Relaxed structures from a DFT study of CHCHCCCHCH adsorbed on Si-terminated IrSi(011) (axes b < a < c)

They can include metastable forms and reference structures, such as a clean host or a free molecule. Learned potentials proposed many of the starting structures, and made any amorphous part.

A slab (C6H4Ir48Si48), relaxed in rev-vdW-DF2 with the first 48 atoms held:
106
Lattice="13.176 0 0 -5.5698 11.9409 0 0 0 25" pbc="T T F"
Si 6.923 2.416 6
Si -0.296 2.818 6
Si 2.237 5.401 6
Si 8.194 5.803 6
Si -2.449 8.386 6
Si 3.507 8.788 6
Si 6.04 11.371 6
Si -1.179 11.774 6
Ir 0.398 0.6 6.788
Ir 4.62 2.107 6.788
Ir 8.888 3.585 6.788
Ir -0.066 5.092 6.788
Ir 4.201 6.571 6.788
Ir 8.423 8.078 6.788
Ir -0.485 9.556 6.788
Ir 3.737 11.063 6.788
Ir 6.696 0.194 7.05
Ir 10.963 1.672 7.05
Ir 2.009 3.179 7.05
Ir 6.277 4.657 7.05
Ir -2.677 6.164 7.05
Ir 1.59 7.643 7.05
Ir 5.812 9.15 7.05
Ir -3.096 10.628 7.05
Si 2.703 0.961 7.837
Si 8.66 1.364 7.837
Si 11.193 3.947 7.837
Si 3.973 4.349 7.837
Si 6.506 6.932 7.837
Si -0.713 7.334 7.837
Si 1.82 9.917 7.837
Si 7.777 10.319 7.837
Si 12.434 0.724 8.916
Si 5.215 1.126 8.916
Si 7.747 3.709 8.916
Si 0.528 4.111 8.916
Si 3.061 6.694 8.916
Si 9.018 7.096 8.916
Si -1.625 9.68 8.916
Si 4.331 10.082 8.916
Ir 10.131 0.415 9.704
Ir 1.222 1.894 9.704
Ir 5.444 3.401 9.704
Ir 9.712 4.879 9.704
Ir 0.758 6.386 9.704
Ir 5.025 7.864 9.704
Ir -3.929 9.371 9.704
Ir 0.339 10.849 9.704
Ir 7.517 1.504 9.921
Ir -1.374 2.97 9.902
Ir 2.831 4.5 9.906
Ir 7.112 5.955 9.898
Ir -1.845 7.477 9.918
Ir 2.416 8.927 9.902
Ir 6.641 10.461 9.909
Ir 3.319 0.016 9.959
Si 3.52 2.301 10.697
Si 9.523 2.64 10.707
Si -1.178 5.255 10.734
Si 4.822 5.63 10.725
Si 7.317 8.236 10.723
Si 2.651 11.221 10.69
Si 0.145 8.59 10.761
Si -4.559 11.591 10.752
Si -0.814 10.971 11.829
Si 0.082 2.091 11.884
Si 6.043 2.482 11.864
Si 8.581 5.094 11.876
Si 1.423 5.436 11.89
Si 3.863 8.04 11.893
Si -3.259 8.426 11.89
Si 5.18 11.419 11.926
Ir 6.833 0.268 12.467
Ir 2.188 3.174 12.517
Ir 6.265 4.791 12.525
Ir 5.922 9.187 12.532
Ir 10.94 1.807 12.55
Ir -2.544 6.21 12.591
Ir 1.566 7.767 12.626
Ir -3.131 10.738 12.613
Ir 8.324 2.831 12.7
Ir 3.24 10.216 12.692
Ir 4.191 1.13 12.812
Ir -0.512 4.273 12.77
Ir 3.655 5.78 12.766
Ir 7.959 7.265 12.779
Ir -1.019 8.81 12.799
Ir 7.448 11.801 12.798
Si 1.839 1.014 13.432
Si 10.301 3.97 13.395
Si -0.297 6.549 13.427
Si 5.626 6.955 13.408
Si 8.167 9.541 13.393
Si 9.044 0.604 13.546
Si 4.356 3.576 13.594
Si 0.914 10.04 13.555
C 5.316 0.785 14.505
C 0.762 11.716 14.574
C 8.673 0.232 15.337
C 4.858 3.094 15.315
C 5.289 1.819 15.527
C 1.825 11.824 15.608
H 9.42 0.265 16.136
H 4.913 3.82 16.133
H 5.693 1.546 16.511
H 1.518 11.573 16.633

A slab (C6H4Ir48Si48), relaxed in rev-vdW-DF2 with the first 48 atoms held:
106
Lattice="13.176 0 0 -5.5698 11.9409 0 0 0 25" pbc="T T F"
Si 6.923 2.416 6
Si -0.296 2.818 6
Si 2.237 5.401 6
Si 8.194 5.803 6
Si -2.449 8.386 6
Si 3.507 8.788 6
Si 6.04 11.371 6
Si -1.179 11.774 6
Ir 0.398 0.6 6.788
Ir 4.62 2.107 6.788
Ir 8.888 3.585 6.788
Ir -0.066 5.092 6.788
Ir 4.201 6.571 6.788
Ir 8.423 8.078 6.788
Ir -0.485 9.556 6.788
Ir 3.737 11.063 6.788
Ir 6.696 0.194 7.05
Ir 10.963 1.672 7.05
Ir 2.009 3.179 7.05
Ir 6.277 4.657 7.05
Ir -2.677 6.164 7.05
Ir 1.59 7.643 7.05
Ir 5.812 9.15 7.05
Ir -3.096 10.628 7.05
Si 2.703 0.961 7.837
Si 8.66 1.364 7.837
Si 11.193 3.947 7.837
Si 3.973 4.349 7.837
Si 6.506 6.932 7.837
Si -0.713 7.334 7.837
Si 1.82 9.917 7.837
Si 7.777 10.319 7.837
Si 12.434 0.724 8.916
Si 5.215 1.126 8.916
Si 7.747 3.709 8.916
Si 0.528 4.111 8.916
Si 3.061 6.694 8.916
Si 9.018 7.096 8.916
Si -1.625 9.68 8.916
Si 4.331 10.082 8.916
Ir 10.131 0.415 9.704
Ir 1.222 1.894 9.704
Ir 5.444 3.401 9.704
Ir 9.712 4.879 9.704
Ir 0.758 6.386 9.704
Ir 5.025 7.864 9.704
Ir -3.929 9.371 9.704
Ir 0.339 10.849 9.704
Ir -1.364 2.975 9.906
Ir 2.824 4.471 9.903
Ir 7.117 5.956 9.92
Ir -1.855 7.47 9.898
Ir 2.428 8.948 9.909
Ir 6.634 10.459 9.902
Ir -2.258 11.937 9.918
Ir 7.542 1.522 9.959
Si 9.528 2.67 10.697
Si -1.18 5.257 10.726
Si 4.803 5.654 10.69
Si 7.298 8.254 10.707
Si 0.126 8.62 10.722
Si -4.554 11.602 10.734
Si 3.479 2.271 10.761
Si 2.617 11.216 10.752
Si 6.042 2.406 11.829
Si 0.081 2.095 11.89
Si 8.625 5.033 11.864
Si 1.409 5.407 11.893
Si 3.914 8.028 11.926
Si -3.255 8.437 11.876
Si -0.8 11.056 11.89
Si 5.222 11.406 11.883
Ir 10.882 1.833 12.517
Ir 6.285 4.812 12.465
Ir -2.552 6.21 12.525
Ir 1.578 7.757 12.531
Ir 5.945 9.185 12.55
Ir 6.81 0.21 12.614
Ir 2.132 3.21 12.626
Ir -3.111 10.767 12.59
Ir 3.643 5.762 12.692
Ir 7.978 7.247 12.699
Ir 4.171 1.307 12.799
Ir 8.183 2.783 12.814
Ir -0.552 4.263 12.767
Ir -1.025 8.791 12.778
Ir 3.301 10.246 12.798
Ir 7.45 11.79 12.77
Si 9.073 0.602 13.433
Si 1.816 1.006 13.427
Si -0.32 6.546 13.408
Si 8.175 9.521 13.395
Si 0.95 9.942 13.393
Si 5.656 6.959 13.547
Si 4.467 3.579 13.554
Si 10.33 3.967 13.595
C 7.395 3.655 14.505
C 6.05 4.15 14.572
C 9.68 4.216 15.317
C 5.479 6.465 15.337
C 8.343 4.065 15.53
C 5.701 5.159 15.607
H 10.315 4.57 16.136
H 5.194 7.155 16.137
H 7.924 4.313 16.514
H 5.603 4.774 16.632

A slab (C6H4Ir48Si48), relaxed in rev-vdW-DF2 with the first 48 atoms held:
106
Lattice="13.176 0 0 -5.5698 11.9409 0 0 0 25" pbc="T T F"
Si 6.923 2.416 6
Si -0.296 2.818 6
Si 2.237 5.401 6
Si 8.194 5.803 6
Si -2.449 8.386 6
Si 3.507 8.788 6
Si 6.04 11.371 6
Si -1.179 11.774 6
Ir 0.398 0.6 6.788
Ir 4.62 2.107 6.788
Ir 8.888 3.585 6.788
Ir -0.066 5.092 6.788
Ir 4.201 6.571 6.788
Ir 8.423 8.078 6.788
Ir -0.485 9.556 6.788
Ir 3.737 11.063 6.788
Ir 6.696 0.194 7.05
Ir 10.963 1.672 7.05
Ir 2.009 3.179 7.05
Ir 6.277 4.657 7.05
Ir -2.677 6.164 7.05
Ir 1.59 7.643 7.05
Ir 5.812 9.15 7.05
Ir -3.096 10.628 7.05
Si 2.703 0.961 7.837
Si 8.66 1.364 7.837
Si 11.193 3.947 7.837
Si 3.973 4.349 7.837
Si 6.506 6.932 7.837
Si -0.713 7.334 7.837
Si 1.82 9.917 7.837
Si 7.777 10.319 7.837
Si 12.434 0.724 8.916
Si 5.215 1.126 8.916
Si 7.747 3.709 8.916
Si 0.528 4.111 8.916
Si 3.061 6.694 8.916
Si 9.018 7.096 8.916
Si -1.625 9.68 8.916
Si 4.331 10.082 8.916
Ir 10.131 0.415 9.704
Ir 1.222 1.894 9.704
Ir 5.444 3.401 9.704
Ir 9.712 4.879 9.704
Ir 0.758 6.386 9.704
Ir 5.025 7.864 9.704
Ir -3.929 9.371 9.704
Ir 0.339 10.849 9.704
Ir -1.358 2.983 9.879
Ir 2.826 4.482 9.909
Ir -1.852 7.464 9.917
Ir 2.429 8.945 9.91
Ir 6.633 10.46 9.915
Ir -2.263 11.927 9.91
Ir 7.532 1.534 9.962
Ir 7.101 5.949 9.95
Si 9.556 2.656 10.65
Si 3.482 2.282 10.732
Si 4.811 5.624 10.717
Si 7.303 8.251 10.73
Si 0.134 8.61 10.73
Si 2.636 11.22 10.729
Si -4.561 11.611 10.725
Si -1.179 5.251 10.768
Si 8.608 5.087 11.833
Si 0.096 2.13 11.889
Si 5.987 2.484 11.86
Si 1.436 5.422 11.906
Si 3.902 8.056 11.89
Si -3.253 8.419 11.885
Si -0.82 11.028 11.88
Si 5.19 11.442 11.937
Ir 6.785 0.192 12.499
Ir 10.936 1.855 12.455
Ir 1.597 7.764 12.548
Ir 8.245 2.677 12.623
Ir 2.152 3.23 12.61
Ir -2.567 6.198 12.613
Ir 5.933 9.204 12.585
Ir -3.123 10.767 12.56
Ir 4.147 1.281 12.733
Ir -0.54 4.287 12.828
Ir 6.435 4.736 12.807
Ir 3.729 5.769 12.775
Ir 7.979 7.283 12.763
Ir -1.022 8.788 12.781
Ir 3.288 10.267 12.774
Ir 7.451 11.811 12.765
Si 1.822 1.022 13.429
Si -0.294 6.563 13.411
Si 5.653 6.974 13.407
Si 8.187 9.559 13.395
Si 0.95 9.967 13.413
Si 10.228 3.972 13.52
Si 9.037 0.605 13.602
Si 4.371 3.565 13.66
C 7.301 3.877 14.497
C 8.682 3.458 14.606
C 9.277 1.148 15.376
C 5.034 3.295 15.372
C 6.379 3.434 15.539
C 9.058 2.456 15.643
H 9.604 0.476 16.175
H 4.43 2.919 16.203
H 6.83 3.158 16.5
H 9.199 2.851 16.659

A slab (C6H4Ir48Si48), relaxed in rev-vdW-DF2 with the first 48 atoms held:
106
Lattice="13.176 0 0 -5.5698 11.9409 0 0 0 25" pbc="T T F"
Si 6.923 2.416 6
Si -0.296 2.818 6
Si 2.237 5.401 6
Si 8.194 5.803 6
Si -2.449 8.386 6
Si 3.507 8.788 6
Si 6.04 11.371 6
Si -1.179 11.774 6
Ir 0.398 0.6 6.788
Ir 4.62 2.107 6.788
Ir 8.888 3.585 6.788
Ir -0.066 5.092 6.788
Ir 4.201 6.571 6.788
Ir 8.423 8.078 6.788
Ir -0.485 9.556 6.788
Ir 3.737 11.063 6.788
Ir 6.696 0.194 7.05
Ir 10.963 1.672 7.05
Ir 2.009 3.179 7.05
Ir 6.277 4.657 7.05
Ir -2.677 6.164 7.05
Ir 1.59 7.643 7.05
Ir 5.812 9.15 7.05
Ir -3.096 10.628 7.05
Si 2.703 0.961 7.837
Si 8.66 1.364 7.837
Si 11.193 3.947 7.837
Si 3.973 4.349 7.837
Si 6.506 6.932 7.837
Si -0.713 7.334 7.837
Si 1.82 9.917 7.837
Si 7.777 10.319 7.837
Si 12.434 0.724 8.916
Si 5.215 1.126 8.916
Si 7.747 3.709 8.916
Si 0.528 4.111 8.916
Si 3.061 6.694 8.916
Si 9.018 7.096 8.916
Si -1.625 9.68 8.916
Si 4.331 10.082 8.916
Ir 10.131 0.415 9.704
Ir 1.222 1.894 9.704
Ir 5.444 3.401 9.704
Ir 9.712 4.879 9.704
Ir 0.758 6.386 9.704
Ir 5.025 7.864 9.704
Ir -3.929 9.371 9.704
Ir 0.339 10.849 9.704
Ir 7.51 1.486 9.924
Ir -1.373 2.968 9.878
Ir 2.83 4.497 9.901
Ir 7.114 5.95 9.896
Ir -1.855 7.461 9.908
Ir 2.425 8.948 9.922
Ir 6.638 10.442 9.907
Ir 3.333 0.026 9.978
Si 3.491 2.306 10.712
Si 9.5 2.661 10.68
Si -1.187 5.243 10.723
Si 4.813 5.641 10.717
Si 7.321 8.219 10.716
Si 0.134 8.598 10.734
Si -4.553 11.592 10.712
Si 2.636 11.217 10.756
Si 6.032 2.413 11.791
Si 5.231 11.352 11.837
Si 0.079 2.058 11.851
Si 8.59 4.961 11.935
Si 1.396 5.411 11.889
Si 3.865 8.051 11.886
Si -3.254 8.364 11.883
Si -0.794 10.979 11.868
Ir 10.937 1.76 12.394
Ir 2.133 3.184 12.523
Ir 6.242 4.745 12.501
Ir -2.574 6.138 12.545
Ir 5.937 9.154 12.546
Ir -3.132 10.702 12.549
Ir 1.565 7.742 12.587
Ir 6.764 0.237 12.688
Ir 8.279 2.684 12.735
Ir -0.56 4.215 12.746
Ir 7.962 7.202 12.748
Ir 4.132 1.18 12.765
Ir 3.642 5.795 12.766
Ir -1.02 8.77 12.787
Ir 3.295 10.263 12.806
Ir 7.46 11.756 12.754
Si 1.794 0.993 13.429
Si -0.343 6.496 13.412
Si 5.636 6.929 13.385
Si 8.185 9.492 13.387
Si 0.967 9.928 13.44
Si 4.349 3.595 13.471
Si 9.327 0.51 13.594
Si 10.303 3.861 13.63
C 7.05 1.463 14.422
C 4.629 2.058 14.646
C 8.423 1.706 14.735
C 5.954 1.952 15.139
H 3.83 2.084 15.399
C 9.921 3.554 15.446
C 9.055 2.559 15.752
H 6.145 2.307 16.164
H 10.445 4.076 16.253
H 8.875 2.278 16.799

A slab (C6H4Ir48Si48), relaxed in rev-vdW-DF2 with the first 48 atoms held:
106
Lattice="13.176 0 0 -5.5698 11.9409 0 0 0 25" pbc="T T F"
Si 6.923 2.416 6
Si -0.296 2.818 6
Si 2.237 5.401 6
Si 8.194 5.803 6
Si -2.449 8.386 6
Si 3.507 8.788 6
Si 6.04 11.371 6
Si -1.179 11.774 6
Ir 0.398 0.6 6.788
Ir 4.62 2.107 6.788
Ir 8.888 3.585 6.788
Ir -0.066 5.092 6.788
Ir 4.201 6.571 6.788
Ir 8.423 8.078 6.788
Ir -0.485 9.556 6.788
Ir 3.737 11.063 6.788
Ir 6.696 0.194 7.05
Ir 10.963 1.672 7.05
Ir 2.009 3.179 7.05
Ir 6.277 4.657 7.05
Ir -2.677 6.164 7.05
Ir 1.59 7.643 7.05
Ir 5.812 9.15 7.05
Ir -3.096 10.628 7.05
Si 2.703 0.961 7.837
Si 8.66 1.364 7.837
Si 11.193 3.947 7.837
Si 3.973 4.349 7.837
Si 6.506 6.932 7.837
Si -0.713 7.334 7.837
Si 1.82 9.917 7.837
Si 7.777 10.319 7.837
Si 12.434 0.724 8.916
Si 5.215 1.126 8.916
Si 7.747 3.709 8.916
Si 0.528 4.111 8.916
Si 3.061 6.694 8.916
Si 9.018 7.096 8.916
Si -1.625 9.68 8.916
Si 4.331 10.082 8.916
Ir 10.131 0.415 9.704
Ir 1.222 1.894 9.704
Ir 5.444 3.401 9.704
Ir 9.712 4.879 9.704
Ir 0.758 6.386 9.704
Ir 5.025 7.864 9.704
Ir -3.929 9.371 9.704
Ir 0.339 10.849 9.704
Ir 7.518 1.49 9.905
Ir -1.373 2.972 9.907
Ir 2.838 4.507 9.937
Ir 7.131 5.957 9.886
Ir -1.855 7.472 9.908
Ir 2.425 8.934 9.901
Ir 6.636 10.448 9.907
Ir -2.267 11.919 9.917
Si 4.872 5.64 10.633
Si 3.504 2.265 10.706
Si 9.505 2.642 10.71
Si -1.197 5.251 10.72
Si 7.307 8.232 10.74
Si 0.125 8.617 10.727
Si 2.637 11.205 10.713
Si -4.557 11.599 10.751
Si 6.11 2.399 11.846
Si 1.335 5.415 11.833
Si 0.125 2.059 11.932
Si 8.556 5.067 11.87
Si 3.894 7.972 11.926
Si -3.3 8.42 11.904
Si -0.838 11.022 11.878
Si 5.233 11.366 11.876
Ir 6.234 4.746 12.436
Ir 6.814 0.202 12.525
Ir 10.946 1.779 12.536
Ir 1.55 7.752 12.543
Ir 5.912 9.142 12.546
Ir 2.109 3.237 12.617
Ir 3.561 5.674 12.614
Ir -2.578 6.202 12.561
Ir -3.145 10.756 12.595
Ir 4.144 1.273 12.713
Ir 8.343 2.807 12.755
Ir -0.557 4.267 12.772
Ir 7.92 7.227 12.78
Ir -1.048 8.791 12.778
Ir 3.281 10.214 12.758
Ir 7.45 11.772 12.775
Si 9.068 0.561 13.375
Si 4.473 3.516 13.446
Si 10.299 3.975 13.393
Si -0.327 6.549 13.415
Si 8.139 9.521 13.432
Si 0.945 9.939 13.385
Si 1.813 1.014 13.649
Si 5.565 6.862 13.599
C 2.579 3.795 14.588
C 3.348 4.969 14.6
C 1.834 1.605 15.436
C 5.009 6.61 15.387
C 2.219 2.889 15.67
C 4.032 5.702 15.658
H 5.519 7.099 16.223
H 1.623 0.948 16.285
H 2.324 3.266 16.696
H 3.774 5.457 16.697
